Relaxed structures from a DFT study of Sc on Al's site next to interstitial H in AlN (P63mc)

They can include metastable forms, forms that only their symmetry keeps from distorting, and reference structures, such as a clean host or a free molecule. Many lattices were held, and may come from another functional. Learned potentials proposed many of the starting structures, and made any amorphous part.

A supercell with the defect (35 Al, 1 H, 36 N and 1 Sc atoms, charge -1), relaxed in r2SCAN:
73
Lattice="-7.7678 -2.6908 -4.9789 7.7678 2.6908 -4.9789 4.6607 -8.0725 4.9789" pbc="T T T"
N -1.553 -0.932 -8.085
N 1.546 -0.888 -8.048
Al 0.004 -1.799 -7.468
N -1.545 -4.475 -5.58
N 4.638 -4.479 -5.563
N -3.106 -1.808 -5.56
N 0.025 -1.824 -5.574
N 3.1 -1.768 -5.56
N 4.654 0.901 -5.575
N 1.551 -4.479 -5.535
Al 1.558 -6.278 -4.974
Al 4.68 -6.281 -4.994
Al -3.112 -3.605 -4.978
Al -0.004 -3.59 -4.985
Al 3.103 -3.567 -4.99
Al -1.525 -0.941 -4.99
Al 1.544 -0.875 -4.972
Al 4.65 -0.888 -4.972
Al 6.203 1.794 -4.985
N -1.565 -6.266 -3.089
N 4.676 -6.268 -3.109
N 7.76 -6.28 -3.068
N -3.108 -3.574 -3.078
N -0.031 -3.572 -3.106
N 3.119 -3.58 -3.108
N 6.23 -3.58 -3.101
N -1.552 -0.886 -3.082
N 1.56 -0.912 -3.07
N 4.66 -0.903 -3.073
N 7.775 -0.899 -3.086
N 1.556 -6.278 -3.044
N -4.659 -6.236 -3.019
Al -3.111 -7.172 -2.475
Al -0.026 -7.195 -2.502
Al 3.144 -7.208 -2.541
Al 6.2 -7.167 -2.463
Al -4.663 -4.458 -2.477
Al -1.562 -4.479 -2.492
Al 4.675 -4.474 -2.52
Al 7.752 -4.492 -2.453
Al 1.542 -4.439 -2.54
Al -3.108 -1.783 -2.493
Al -0.002 -1.789 -2.489
Al 3.111 -1.812 -2.462
Al 6.22 -1.797 -2.498
Al 9.332 -1.789 -2.457
Al 4.666 0.889 -2.482
N 3.252 -7.325 -0.704
N 4.741 -4.437 -0.662
N 1.493 -4.289 -0.704
N -1.549 -9.908 -0.578
N -0.126 -7.257 -0.638
N 6.2 -7.154 -0.567
N -1.571 -4.478 -0.591
N 10.881 -4.485 -0.555
N -0.023 -1.763 -0.596
N 3.12 -1.822 -0.566
N 7.772 -4.489 -0.55
Sc 1.632 -6.236 -0.053
Al -0.018 -8.993 0.006
Al -1.572 -6.285 -0.013
Al 7.754 -6.285 0.008
Al 4.582 -6.214 0.033
Al 3.12 -3.692 0.032
Al 6.226 -3.573 -0.007
Al -0.028 -3.546 -0.014
Al 1.561 -0.927 0.008
H 3.117 -5.377 0.587
N 7.781 -6.299 1.898
N 4.704 -6.291 1.963
N 1.533 -6.292 2.056
Al 3.12 -7.165 2.524
Al 6.236 -7.194 2.508

A supercell with the defect (35 Al, 1 H, 36 N and 1 Sc atoms, charge -1), relaxed in HSE06:
73
Lattice="-7.7678 -2.6908 -4.9789 7.7678 2.6908 -4.9789 4.6607 -8.0725 4.9789" pbc="T T T"
N -1.553 -0.932 -8.085
N 1.546 -0.888 -8.048
Al 0.005 -1.8 -7.469
N -1.546 -4.475 -5.58
N 4.638 -4.48 -5.565
N -3.106 -1.807 -5.56
N 0.026 -1.825 -5.574
N 3.101 -1.768 -5.56
N 4.654 0.901 -5.575
N 1.551 -4.48 -5.535
Al 1.557 -6.278 -4.975
Al 4.68 -6.28 -4.995
Al -3.112 -3.605 -4.978
Al -0.004 -3.591 -4.986
Al 3.103 -3.567 -4.991
Al -1.524 -0.941 -4.991
Al 1.545 -0.876 -4.973
Al 4.651 -0.888 -4.972
Al 6.203 1.795 -4.986
N -1.565 -6.267 -3.089
N 4.676 -6.268 -3.11
N 7.76 -6.28 -3.068
N -3.107 -3.574 -3.078
N -0.031 -3.572 -3.107
N 3.119 -3.579 -3.108
N 6.228 -3.58 -3.101
N -1.552 -0.885 -3.083
N 1.561 -0.912 -3.07
N 4.661 -0.903 -3.073
N 7.775 -0.899 -3.087
N 1.556 -6.278 -3.045
N -4.659 -6.234 -3.019
Al -3.112 -7.173 -2.478
Al -0.026 -7.194 -2.503
Al 3.144 -7.208 -2.542
Al 6.2 -7.167 -2.464
Al -4.663 -4.457 -2.477
Al -1.562 -4.479 -2.492
Al 4.673 -4.475 -2.519
Al 7.751 -4.493 -2.452
Al 1.541 -4.439 -2.541
Al -3.108 -1.783 -2.494
Al -0.002 -1.789 -2.49
Al 3.112 -1.812 -2.463
Al 6.22 -1.797 -2.499
Al 9.332 -1.79 -2.458
Al 4.667 0.889 -2.482
N 3.25 -7.324 -0.703
N 4.738 -4.439 -0.66
N 1.493 -4.291 -0.702
N -1.548 -9.907 -0.578
N -0.122 -7.254 -0.636
N 6.201 -7.155 -0.568
N -1.571 -4.478 -0.591
N 10.881 -4.485 -0.555
N -0.023 -1.762 -0.596
N 3.12 -1.82 -0.567
N 7.771 -4.489 -0.549
Sc 1.633 -6.236 -0.051
Al -0.018 -8.992 0.006
Al -1.572 -6.286 -0.013
Al 7.754 -6.285 0.008
Al 4.584 -6.217 0.032
Al 3.119 -3.688 0.032
Al 6.225 -3.573 -0.008
Al -0.028 -3.544 -0.015
Al 1.561 -0.926 0.007
H 3.114 -5.379 0.605
N 7.782 -6.299 1.899
N 4.705 -6.293 1.963
N 1.531 -6.294 2.054
Al 3.12 -7.164 2.523
Al 6.237 -7.195 2.508

A supercell with the defect (35 Al, 1 H, 36 N and 1 Sc atoms, charge -1), relaxed in PBEsol:
73
Lattice="-7.7678 -2.6908 -4.9789 7.7678 2.6908 -4.9789 4.6607 -8.0725 4.9789" pbc="T T T"
N -1.553 -0.931 -8.085
N 1.546 -0.887 -8.047
Al 0.004 -1.798 -7.468
N -1.546 -4.475 -5.581
N 4.639 -4.479 -5.565
N -3.106 -1.808 -5.559
N 0.025 -1.822 -5.573
N 3.099 -1.765 -5.558
N 4.654 0.901 -5.575
N 1.551 -4.48 -5.539
Al 1.558 -6.278 -4.978
Al 4.682 -6.28 -4.998
Al -3.112 -3.606 -4.978
Al -0.004 -3.591 -4.987
Al 3.103 -3.566 -4.994
Al -1.527 -0.94 -4.989
Al 1.544 -0.874 -4.972
Al 4.65 -0.887 -4.971
Al 6.203 1.796 -4.987
N -1.564 -6.266 -3.089
N 4.675 -6.268 -3.111
N 7.759 -6.282 -3.066
N -3.107 -3.573 -3.078
N -0.031 -3.573 -3.106
N 3.118 -3.58 -3.109
N 6.228 -3.58 -3.101
N -1.551 -0.885 -3.082
N 1.562 -0.912 -3.069
N 4.66 -0.903 -3.071
N 7.775 -0.899 -3.086
N 1.556 -6.278 -3.048
N -4.658 -6.232 -3.018
Al -3.111 -7.172 -2.478
Al -0.024 -7.194 -2.504
Al 3.142 -7.206 -2.545
Al 6.197 -7.167 -2.463
Al -4.663 -4.454 -2.475
Al -1.562 -4.479 -2.491
Al 4.672 -4.475 -2.522
Al 7.749 -4.494 -2.455
Al 1.542 -4.442 -2.543
Al -3.107 -1.782 -2.494
Al -0.001 -1.79 -2.489
Al 3.111 -1.814 -2.462
Al 6.22 -1.798 -2.499
Al 9.333 -1.79 -2.464
Al 4.668 0.889 -2.481
N 3.246 -7.319 -0.702
N 4.737 -4.44 -0.66
N 1.495 -4.297 -0.701
N -1.546 -9.909 -0.576
N -0.119 -7.253 -0.635
N 6.197 -7.152 -0.566
N -1.572 -4.478 -0.59
N 7.772 -4.489 -0.551
N 10.882 -4.484 -0.558
N -0.021 -1.764 -0.595
N 3.12 -1.826 -0.564
Sc 1.63 -6.237 -0.055
Al -0.016 -8.992 0.008
Al -1.57 -6.284 -0.014
Al 7.754 -6.285 0.007
Al 4.584 -6.216 0.034
Al 3.12 -3.689 0.034
Al 6.226 -3.573 -0.008
Al -0.029 -3.548 -0.013
Al 1.562 -0.929 0.009
H 3.11 -5.382 0.623
N 7.784 -6.299 1.899
N 1.53 -6.295 2.045
N 4.708 -6.292 1.964
Al 3.121 -7.163 2.517
Al 6.241 -7.196 2.509

A supercell with the defect (35 Al, 1 H, 36 N and 1 Sc atoms, charge -1), relaxed in RPBE:
73
Lattice="-7.7678 -2.6908 -4.9789 7.7678 2.6908 -4.9789 4.6607 -8.0725 4.9789" pbc="T T T"
N -1.553 -0.932 -8.085
N 1.545 -0.886 -8.046
Al 0.004 -1.799 -7.468
N -1.546 -4.475 -5.581
N 4.637 -4.479 -5.565
N -3.106 -1.808 -5.558
N 0.027 -1.824 -5.573
N 3.1 -1.765 -5.558
N 4.653 0.901 -5.575
N 1.551 -4.479 -5.536
Al 1.558 -6.278 -4.977
Al 4.683 -6.28 -4.999
Al -3.112 -3.606 -4.978
Al -0.004 -3.591 -4.987
Al 3.103 -3.565 -4.994
Al -1.525 -0.942 -4.989
Al 1.544 -0.873 -4.972
Al 4.65 -0.887 -4.971
Al 6.202 1.795 -4.987
N -1.565 -6.266 -3.089
N 4.676 -6.267 -3.112
N 7.759 -6.281 -3.066
N -3.107 -3.573 -3.078
N -0.033 -3.573 -3.106
N 3.119 -3.58 -3.109
N 6.229 -3.58 -3.102
N -1.551 -0.884 -3.082
N 1.562 -0.913 -3.069
N 4.66 -0.903 -3.07
N 7.776 -0.899 -3.086
N 1.555 -6.279 -3.047
N -4.658 -6.23 -3.018
Al -3.112 -7.173 -2.479
Al -0.025 -7.194 -2.506
Al 3.143 -7.207 -2.547
Al 6.197 -7.166 -2.463
Al -4.663 -4.453 -2.476
Al -1.563 -4.479 -2.491
Al 4.673 -4.475 -2.523
Al 7.748 -4.494 -2.453
Al 1.542 -4.441 -2.545
Al -3.107 -1.782 -2.494
Al -0.002 -1.79 -2.489
Al 3.111 -1.814 -2.461
Al 6.22 -1.798 -2.5
Al 9.333 -1.789 -2.462
Al 4.668 0.889 -2.481
N 3.251 -7.323 -0.704
N 4.738 -4.439 -0.662
N 1.494 -4.291 -0.703
N -1.547 -9.911 -0.577
N -0.123 -7.256 -0.637
N 6.197 -7.152 -0.565
N -1.572 -4.478 -0.59
N 10.882 -4.484 -0.556
N -0.022 -1.763 -0.596
N 3.121 -1.826 -0.563
N 7.771 -4.489 -0.548
Sc 1.629 -6.238 -0.054
Al -0.017 -8.993 0.007
Al -1.572 -6.285 -0.015
Al 7.754 -6.286 0.007
Al 4.583 -6.214 0.034
Al 3.121 -3.69 0.034
Al 6.226 -3.572 -0.007
Al -0.03 -3.546 -0.013
Al 1.562 -0.93 0.008
H 3.115 -5.379 0.614
N 7.784 -6.3 1.898
N 4.709 -6.293 1.965
N 1.53 -6.295 2.053
Al 3.121 -7.163 2.52
Al 6.241 -7.197 2.509
